Relaxed structures from a DFT study of Br2 adsorbed on fluorinated α-Al2O3(0001), with 15.3 bridging F per nm²

They can include metastable forms and reference structures, such as a clean host or a free molecule. Learned potentials proposed many of the starting structures, and made any amorphous part.

A slab (Al42Br2F42O42), relaxed in r2SCAN+rVV10 with the first 28 atoms held:
128
Lattice="12.5758 0 0 -6.2879 10.891 0 0 0 23" pbc="T T F"
F 10.91 0.639 5
F 1.387 1.123 5.001
F 3.873 1.349 5.001
F 6.419 2.195 5.001
F 9.472 2.679 5
F -0.618 2.905 5
F 1.928 3.751 5
F 4.981 4.235 5
F 7.466 4.461 5
F -2.563 5.307 5
F 0.489 5.791 5
F 2.975 6.017 5
F 5.521 6.863 5
F -4.002 7.347 5
F -1.516 7.573 5
F 1.03 8.419 5.001
F 4.082 8.903 5
F 6.568 9.129 5
F -3.462 9.975 5
F -0.409 10.459 5
F 2.077 10.684 5
Al 5.391 1.038 5.824
Al 0.899 2.593 5.824
Al 8.984 4.149 5.824
Al 4.492 5.705 5.824
Al 0.001 7.261 5.824
Al -4.49 8.817 5.824
Al 3.594 10.373 5.824
Al 2.696 0.519 6.153
Al 10.78 2.075 6.152
Al 6.289 3.631 6.152
Al 1.797 5.186 6.152
Al -2.694 6.742 6.152
Al 5.391 8.298 6.152
Al 0.899 9.854 6.152
O 4.28 0.076 7.066
O 6.778 0.556 7.066
O 9.605 0.924 7.066
O -0.212 1.632 7.066
O 2.287 2.112 7.066
O 5.114 2.48 7.066
O 7.873 3.188 7.066
O 10.371 3.668 7.065
O 0.622 4.035 7.066
O 3.382 4.744 7.065
O 5.88 5.224 7.066
O 8.706 5.592 7.065
O -1.11 6.3 7.066
O 1.388 6.78 7.066
O 4.215 7.148 7.066
O 6.975 7.856 7.066
O -3.103 8.336 7.065
O -0.276 8.704 7.066
O 2.483 9.412 7.066
O 4.981 9.891 7.066
O -4.768 10.259 7.066
Al 0.001 0 7.881
Al 8.085 1.556 7.88
Al 3.594 3.112 7.881
Al -0.898 4.668 7.882
Al 7.187 6.224 7.881
Al 2.696 7.779 7.881
Al -1.795 9.335 7.881
Al 5.39 1.038 8.425
Al 0.899 2.594 8.425
Al 8.983 4.149 8.425
Al 4.493 5.705 8.425
Al 0.001 7.261 8.425
Al -4.491 8.818 8.425
Al 3.594 10.372 8.425
O 8.362 0.112 9.242
O 11.188 0.483 9.242
O 1.112 0.961 9.242
O 3.87 1.669 9.242
O 6.697 2.038 9.241
O 9.197 2.516 9.241
O -0.621 3.224 9.242
O 2.207 3.594 9.24
O 4.706 4.073 9.241
O 7.463 4.78 9.241
O -2.286 5.149 9.24
O 0.215 5.628 9.24
O 2.972 6.336 9.24
O 5.799 6.706 9.242
O 8.299 7.185 9.24
O -1.52 7.894 9.239
O 1.307 8.262 9.242
O 3.807 8.741 9.242
O 6.565 9.448 9.242
O -3.184 9.819 9.241
O -0.684 10.297 9.242
Al 2.695 0.519 10.162
Al 10.78 2.075 10.16
Al 6.289 3.631 10.162
Al 1.798 5.186 10.161
Al -2.694 6.743 10.159
Al 5.39 8.298 10.162
Al 0.899 9.854 10.16
Al 0.001 0 10.476
Al 8.085 1.556 10.475
Al 3.594 3.112 10.476
Al -0.897 4.668 10.479
Al 7.188 6.224 10.477
Al 2.695 7.779 10.476
Al -1.797 9.335 10.476
F 7.058 0.401 11.311
F 9.6 1.243 11.311
F -0.486 1.468 11.311
F 2.565 1.957 11.31
F 5.109 2.798 11.31
F 7.6 3.024 11.31
F -1.929 3.512 11.309
F 0.62 4.351 11.306
F 3.109 4.581 11.309
F 6.159 5.069 11.31
F 8.703 5.91 11.309
F -1.38 6.144 11.297
F 1.667 6.623 11.309
F 4.21 7.466 11.311
F 6.702 7.692 11.31
F -2.826 8.181 11.309
F -0.281 9.025 11.311
F 2.208 9.246 11.313
F 5.26 9.736 11.311
F -4.773 10.578 11.311
F -2.282 10.804 11.311
Br -0.282 7.215 14.299
Br -0.967 5.036 14.434

A slab (Al42Br2F42O42), relaxed in r2SCAN+rVV10 with the first 28 atoms held:
128
Lattice="12.5758 0 0 -6.2879 10.891 0 0 0 23" pbc="T T F"
F 10.91 0.639 5
F 1.387 1.123 5.001
F 3.873 1.349 5.001
F 6.419 2.195 5.001
F 9.472 2.679 5
F -0.618 2.905 5
F 1.928 3.751 5
F 4.981 4.235 5
F 7.466 4.461 5
F -2.563 5.307 5
F 0.489 5.791 5
F 2.975 6.017 5
F 5.521 6.863 5
F -4.002 7.347 5
F -1.516 7.573 5
F 1.03 8.419 5.001
F 4.082 8.903 5
F 6.568 9.129 5
F -3.462 9.975 5
F -0.409 10.459 5
F 2.077 10.684 5
Al 5.391 1.038 5.824
Al 0.899 2.593 5.824
Al 8.984 4.149 5.824
Al 4.492 5.705 5.824
Al 0.001 7.261 5.824
Al -4.49 8.817 5.824
Al 3.594 10.373 5.824
Al 2.696 0.519 6.153
Al 10.78 2.075 6.152
Al 6.289 3.631 6.153
Al 1.797 5.186 6.152
Al -2.694 6.742 6.152
Al 5.391 8.298 6.152
Al 0.899 9.854 6.152
O 4.28 0.076 7.066
O 6.778 0.556 7.066
O 9.605 0.924 7.066
O -0.212 1.632 7.066
O 2.287 2.112 7.066
O 5.114 2.48 7.066
O 7.873 3.188 7.066
O 10.372 3.668 7.066
O 0.622 4.036 7.066
O 3.381 4.744 7.065
O 5.88 5.224 7.066
O 8.707 5.592 7.065
O -1.11 6.3 7.066
O 1.389 6.78 7.066
O 4.215 7.148 7.065
O 6.975 7.856 7.066
O -3.103 8.335 7.066
O -0.276 8.703 7.066
O 2.483 9.412 7.066
O 4.982 9.891 7.066
O -4.768 10.259 7.066
Al 0.001 0 7.881
Al 8.085 1.556 7.881
Al 3.594 3.112 7.882
Al -0.897 4.668 7.88
Al 7.187 6.224 7.881
Al 2.696 7.779 7.88
Al -1.796 9.335 7.881
Al 5.39 1.038 8.426
Al 0.899 2.593 8.425
Al 8.984 4.149 8.425
Al 4.492 5.705 8.425
Al 0 7.261 8.425
Al -4.491 8.816 8.425
Al 3.594 10.373 8.425
O 8.362 0.113 9.242
O 11.188 0.482 9.242
O 1.112 0.961 9.24
O 3.869 1.669 9.24
O 6.699 2.038 9.24
O 9.198 2.517 9.242
O -0.621 3.225 9.242
O 2.205 3.595 9.242
O 4.705 4.074 9.24
O 7.464 4.781 9.241
O -2.285 5.15 9.242
O 0.214 5.629 9.242
O 2.972 6.337 9.241
O 5.799 6.706 9.242
O 8.299 7.185 9.242
O -1.519 7.892 9.242
O 1.307 8.262 9.242
O 3.807 8.74 9.242
O 6.565 9.447 9.241
O -3.184 9.817 9.241
O -0.684 10.297 9.242
Al 2.695 0.519 10.161
Al 10.78 2.075 10.163
Al 6.289 3.631 10.16
Al 1.797 5.186 10.161
Al -2.694 6.743 10.163
Al 5.391 8.298 10.163
Al 0.899 9.854 10.161
Al 0.001 0 10.476
Al 8.086 1.557 10.476
Al 3.594 3.111 10.479
Al -0.897 4.668 10.476
Al 7.186 6.223 10.477
Al 2.696 7.779 10.475
Al -1.796 9.336 10.476
F 7.06 0.4 11.312
F 9.6 1.243 11.311
F -0.485 1.468 11.31
F 2.56 1.956 11.306
F 5.113 2.793 11.299
F 7.601 3.026 11.309
F -1.926 3.513 11.311
F 0.617 4.355 11.312
F 3.108 4.583 11.31
F 6.157 5.068 11.31
F 8.702 5.91 11.31
F -1.383 6.136 11.311
F 1.667 6.625 11.311
F 4.21 7.466 11.311
F 6.701 7.692 11.311
F -2.824 8.181 11.311
F -0.282 9.025 11.313
F 2.209 9.247 11.312
F 5.259 9.736 11.31
F -4.773 10.576 11.309
F -2.283 10.805 11.308
Br 5.481 1.284 14.293
Br 3.911 2.942 14.438

A slab (Al42Br2F42O42), relaxed in r2SCAN+rVV10 with the first 28 atoms held:
128
Lattice="12.5758 0 0 -6.2879 10.891 0 0 0 23" pbc="T T F"
F 10.91 0.639 5
F 1.387 1.123 5.001
F 3.873 1.349 5.001
F 6.419 2.195 5.001
F 9.472 2.679 5
F -0.618 2.905 5
F 1.928 3.751 5
F 4.981 4.235 5
F 7.466 4.461 5
F -2.563 5.307 5
F 0.489 5.791 5
F 2.975 6.017 5
F 5.521 6.863 5
F -4.002 7.347 5
F -1.516 7.573 5
F 1.03 8.419 5.001
F 4.082 8.903 5
F 6.568 9.129 5
F -3.462 9.975 5
F -0.409 10.459 5
F 2.077 10.684 5
Al 5.391 1.038 5.824
Al 0.899 2.593 5.824
Al 8.984 4.149 5.824
Al 4.492 5.705 5.824
Al 0.001 7.261 5.824
Al -4.49 8.817 5.824
Al 3.594 10.373 5.824
Al 2.696 0.519 6.153
Al 10.78 2.075 6.152
Al 6.289 3.631 6.152
Al 1.797 5.186 6.152
Al -2.694 6.742 6.152
Al 5.391 8.298 6.152
Al 0.899 9.854 6.152
O 4.28 0.076 7.066
O 6.778 0.556 7.066
O 9.605 0.924 7.066
O -0.212 1.632 7.066
O 2.287 2.112 7.066
O 5.113 2.48 7.066
O 7.873 3.188 7.066
O 10.371 3.668 7.066
O 0.622 4.036 7.066
O 3.382 4.744 7.066
O 5.88 5.224 7.066
O 8.706 5.592 7.065
O -1.109 6.3 7.066
O 1.389 6.779 7.066
O 4.215 7.147 7.066
O 6.975 7.856 7.066
O -3.103 8.336 7.065
O -0.276 8.704 7.066
O 2.483 9.411 7.066
O 4.982 9.891 7.066
O -4.768 10.259 7.066
Al 0.001 0 7.881
Al 8.085 1.556 7.881
Al 3.594 3.112 7.88
Al -0.897 4.668 7.882
Al 7.187 6.224 7.881
Al 2.696 7.779 7.881
Al -1.796 9.335 7.881
Al 5.39 1.037 8.426
Al 0.899 2.593 8.425
Al 8.984 4.149 8.426
Al 4.493 5.705 8.425
Al 0.001 7.261 8.426
Al -4.491 8.817 8.426
Al 3.594 10.372 8.425
O 8.361 0.112 9.242
O 11.189 0.482 9.241
O 1.113 0.961 9.242
O 3.87 1.669 9.242
O 6.697 2.038 9.242
O 9.196 2.516 9.24
O -0.62 3.225 9.241
O 2.206 3.594 9.241
O 4.706 4.073 9.242
O 7.463 4.78 9.242
O -2.285 5.151 9.24
O 0.215 5.629 9.242
O 2.972 6.336 9.242
O 5.799 6.706 9.243
O 8.299 7.185 9.241
O -1.52 7.893 9.241
O 1.307 8.261 9.242
O 3.807 8.74 9.242
O 6.565 9.448 9.242
O -3.184 9.818 9.242
O -0.684 10.297 9.242
Al 2.695 0.519 10.163
Al 10.78 2.074 10.16
Al 6.289 3.631 10.161
Al 1.797 5.186 10.161
Al -2.694 6.743 10.162
Al 5.391 8.298 10.163
Al 0.899 9.854 10.163
Al 0 0.001 10.477
Al 8.086 1.555 10.476
Al 3.594 3.112 10.475
Al -0.898 4.668 10.479
Al 7.188 6.224 10.476
Al 2.696 7.779 10.476
Al -1.796 9.336 10.476
F 7.057 0.401 11.311
F 9.6 1.241 11.31
F -0.486 1.47 11.31
F 2.565 1.958 11.311
F 5.108 2.8 11.312
F 7.596 3.022 11.312
F -1.934 3.511 11.299
F 0.619 4.353 11.31
F 3.108 4.58 11.311
F 6.161 5.068 11.313
F 8.703 5.911 11.308
F -1.382 6.14 11.307
F 1.668 6.624 11.312
F 4.21 7.466 11.311
F 6.701 7.692 11.311
F -2.825 8.181 11.31
F -0.281 9.022 11.311
F 2.209 9.247 11.311
F 5.26 9.736 11.311
F -4.773 10.579 11.311
F -2.282 10.804 11.311
Br 9.144 3.942 14.294
Br -1.203 4.439 14.442

A slab (Al42Br2F42O42), relaxed in r2SCAN+rVV10 with the first 28 atoms held:
128
Lattice="12.5758 0 0 -6.2879 10.891 0 0 0 23" pbc="T T F"
F 10.91 0.639 5
F 1.387 1.123 5.001
F 3.873 1.349 5.001
F 6.419 2.195 5.001
F 9.472 2.679 5
F -0.618 2.905 5
F 1.928 3.751 5
F 4.981 4.235 5
F 7.466 4.461 5
F -2.563 5.307 5
F 0.489 5.791 5
F 2.975 6.017 5
F 5.521 6.863 5
F -4.002 7.347 5
F -1.516 7.573 5
F 1.03 8.419 5.001
F 4.082 8.903 5
F 6.568 9.129 5
F -3.462 9.975 5
F -0.409 10.459 5
F 2.077 10.684 5
Al 5.391 1.038 5.824
Al 0.899 2.593 5.824
Al 8.984 4.149 5.824
Al 4.492 5.705 5.824
Al 0.001 7.261 5.824
Al -4.49 8.817 5.824
Al 3.594 10.373 5.824
Al 2.696 0.519 6.153
Al 10.78 2.075 6.152
Al 6.289 3.631 6.153
Al 1.797 5.186 6.152
Al -2.694 6.742 6.152
Al 5.391 8.298 6.152
Al 0.899 9.854 6.152
O 4.28 0.076 7.066
O 6.779 0.556 7.066
O 9.605 0.924 7.066
O -0.212 1.632 7.066
O 2.287 2.112 7.066
O 5.114 2.48 7.066
O 7.873 3.188 7.066
O 10.371 3.668 7.066
O 0.622 4.035 7.066
O 3.382 4.744 7.065
O 5.88 5.224 7.066
O 8.706 5.592 7.065
O -1.11 6.3 7.066
O 1.389 6.78 7.066
O 4.215 7.148 7.066
O 6.975 7.856 7.066
O -3.103 8.336 7.066
O -0.276 8.704 7.066
O 2.483 9.412 7.066
O 4.982 9.891 7.066
O -4.768 10.259 7.066
Al 0.001 0 7.881
Al 8.085 1.556 7.88
Al 3.594 3.112 7.881
Al -0.898 4.668 7.882
Al 7.187 6.224 7.881
Al 2.696 7.779 7.881
Al -1.795 9.335 7.881
Al 5.39 1.038 8.426
Al 0.899 2.594 8.426
Al 8.984 4.149 8.425
Al 4.493 5.705 8.425
Al 0.001 7.26 8.426
Al -4.491 8.817 8.425
Al 3.594 10.372 8.425
O 8.362 0.112 9.242
O 11.188 0.482 9.242
O 1.112 0.961 9.242
O 3.87 1.669 9.242
O 6.697 2.038 9.242
O 9.197 2.517 9.241
O -0.621 3.224 9.242
O 2.207 3.594 9.241
O 4.706 4.073 9.242
O 7.464 4.78 9.242
O -2.286 5.149 9.24
O 0.215 5.628 9.24
O 2.972 6.336 9.241
O 5.799 6.706 9.242
O 8.299 7.185 9.241
O -1.52 7.894 9.24
O 1.307 8.262 9.242
O 3.807 8.741 9.243
O 6.565 9.448 9.242
O -3.184 9.819 9.242
O -0.684 10.297 9.242
Al 2.696 0.519 10.163
Al 10.78 2.075 10.161
Al 6.289 3.631 10.163
Al 1.798 5.186 10.161
Al -2.694 6.743 10.16
Al 5.391 8.298 10.163
Al 0.899 9.854 10.161
Al 0.001 0 10.476
Al 8.085 1.556 10.475
Al 3.594 3.112 10.476
Al -0.897 4.668 10.479
Al 7.188 6.224 10.477
Al 2.695 7.778 10.476
Al -1.797 9.335 10.476
F 7.058 0.401 11.312
F 9.6 1.243 11.311
F -0.486 1.468 11.312
F 2.565 1.957 11.311
F 5.109 2.798 11.31
F 7.6 3.024 11.311
F -1.928 3.512 11.31
F 0.62 4.351 11.306
F 3.11 4.581 11.309
F 6.159 5.069 11.311
F 8.703 5.91 11.31
F -1.381 6.143 11.299
F 1.667 6.623 11.308
F 4.21 7.466 11.311
F 6.701 7.692 11.31
F -2.826 8.181 11.309
F -0.281 9.026 11.311
F 2.208 9.246 11.313
F 5.26 9.736 11.311
F -4.773 10.579 11.311
F -2.282 10.804 11.311
Br -0.255 7.236 14.292
Br -0.916 5.051 14.442
